Relaxed structures from a DFT study of an adlayer of NO on Si-terminated HfSi(210) (axes b < c < a)

They can include metastable forms and reference structures, such as a clean host or a free molecule. Learned potentials proposed many of the starting structures, and made any amorphous part.

A slab (Hf24N14O14Si24), relaxed in rev-vdW-DF2 with the first 20 atoms held:
76
Lattice="11.48 0 0 -4.7718 9.3161 0 0 0 22.5" pbc="T T F"
Si 0.788 1.233 6
Si 4.815 4.577 6
Si -1.598 5.891 6
Si 2.429 9.235 6
Hf 9.566 1.217 6.156
Hf 3.223 2.393 6.156
Hf 7.18 5.875 6.156
Hf 0.837 7.051 6.156
Hf 6.514 2.595 6.669
Hf 0.172 3.771 6.669
Hf 4.129 7.253 6.669
Hf -2.214 8.428 6.669
Si 4.923 0.411 6.825
Si 8.95 3.754 6.825
Si 2.537 5.069 6.825
Si 6.564 8.412 6.825
Si 2.329 3.303 8.543
Si 7.395 4.618 8.543
Si -0.057 7.961 8.543
Si 5.009 9.276 8.543
Hf 0.74 1.107 8.716
Hf 4.674 4.546 8.712
Hf -1.609 5.746 8.697
Hf 2.306 9.259 8.676
Hf 9.197 2.503 9.235
Hf 6.752 7.145 9.245
Hf 4.037 1.32 9.262
Si 6.517 2.456 9.297
Hf 1.634 5.981 9.296
Si 4.076 7.115 9.302
Si -2.328 8.465 9.325
Si 0.076 3.791 9.367
Si -2.654 6.625 10.875
Si 4.959 3.245 11.007
Si 2.639 8.002 10.992
Si -0.192 2.013 11.069
N 4.464 1.388 11.43
Hf 2.139 3.341 11.351
Hf -0.074 8.147 11.379
Hf 7.389 4.351 11.464
Hf 5.036 9.065 11.595
Hf 4.288 5.827 11.654
Hf 6.745 1.215 11.79
Hf -0.696 4.852 11.83
Hf 1.519 0.036 11.985
Si 9.246 2.531 11.996
Si 6.665 6.838 11.957
N -2.016 7.652 12.23
Si 1.765 6.188 12.285
N 3.957 3.806 12.401
N 8.63 1.115 12.8
N 1.196 4.589 12.826
O 2.287 1.721 12.889
N 9.059 4.045 12.905
O -1.018 6.845 12.852
N 6.648 8.288 12.854
Si 3.912 1.629 13.099
N 0.858 9.094 13.075
N 6.631 5.212 13.189
N 6.662 2.499 13.416
O 9.386 0.223 13.537
N 4.304 6.57 13.499
O 0.104 4.322 13.646
O 4.268 3.142 13.694
O -4.096 9.011 13.793
O 4.485 0.306 13.901
N 1.542 7.146 14.05
O 9.092 4.145 14.267
O 6.628 5.405 14.383
O 6.809 2.803 14.542
O 4.475 6.885 14.616
N 2.259 8.895 14.798
N 9.936 2.8 14.884
O 0.814 6.735 14.88
O 1.656 8.993 15.762
O -1.43 2.895 16.014

A slab (Hf24N15O15Si24), relaxed in rev-vdW-DF2 with the first 20 atoms held:
78
Lattice="11.48 0 0 -4.7718 9.3161 0 0 0 22.5" pbc="T T F"
Si 0.788 1.233 6
Si 4.815 4.577 6
Si -1.598 5.891 6
Si 2.429 9.235 6
Hf 9.566 1.217 6.156
Hf 3.223 2.393 6.156
Hf 7.18 5.875 6.156
Hf 0.837 7.051 6.156
Hf 6.514 2.595 6.669
Hf 0.172 3.771 6.669
Hf 4.129 7.253 6.669
Hf -2.214 8.428 6.669
Si 4.923 0.411 6.825
Si 8.95 3.754 6.825
Si 2.537 5.069 6.825
Si 6.564 8.412 6.825
Si 2.329 3.303 8.543
Si 7.395 4.618 8.543
Si -0.057 7.961 8.543
Si 5.009 9.276 8.543
Hf 0.697 1.117 8.655
Hf 4.706 4.578 8.729
Hf -1.632 5.729 8.72
Hf 2.297 9.272 8.709
Hf 4.046 1.421 9.18
Hf 6.819 7.154 9.178
Hf 9.188 2.498 9.332
Si 4.106 7.118 9.317
Si -2.306 8.573 9.308
Si 6.57 2.455 9.402
Si 0.059 3.747 9.362
Hf 1.639 5.954 9.362
Si -2.49 6.857 10.922
Si 0.036 1.817 11.05
Si 2.625 7.978 11.003
Si 5.057 3.232 11.079
N 3.9 1.656 11.314
Hf 2.311 3.305 11.26
Hf -0.054 8.596 11.371
Hf 7.441 4.595 11.519
N 1.392 5.218 11.633
Hf 5.037 9.169 11.574
N 9.911 2.192 11.697
Hf -0.687 4.9 11.761
Hf 4.547 6.017 11.769
Si 6.872 7.227 11.769
Hf 7.127 1.294 11.948
O 1.168 1.94 12.296
N 4.016 4.047 12.29
N -1.766 7.796 12.26
O -0.555 6.898 12.528
Si 2.021 6.472 12.644
N 6.835 8.563 12.848
N 5.533 0.489 12.859
O 8.558 0.411 12.975
N 8.629 5.34 12.982
Si 4.186 1.558 13.109
N 6.206 5.467 13.241
O 3.515 3.2 13.339
N 7.343 2.971 13.357
Si 9.964 2.596 13.498
O -0.607 3.945 13.464
N 4.401 7.057 13.484
Hf 1.188 0.677 14.056
O -2.601 5.765 14.067
O 3.192 0.899 14.18
N 6.167 2.844 14.159
O 8.473 2.943 14.166
O 7.087 8.18 14.235
N 1.605 6.81 14.339
O 6.417 5.591 14.411
N 10.74 1.432 14.463
O 4.537 7.392 14.597
O 0.729 6.314 15.023
N 1.945 8.592 15.144
O 6.331 2.763 15.345
O 0.271 1.896 15.364
O 1.225 8.55 16.023
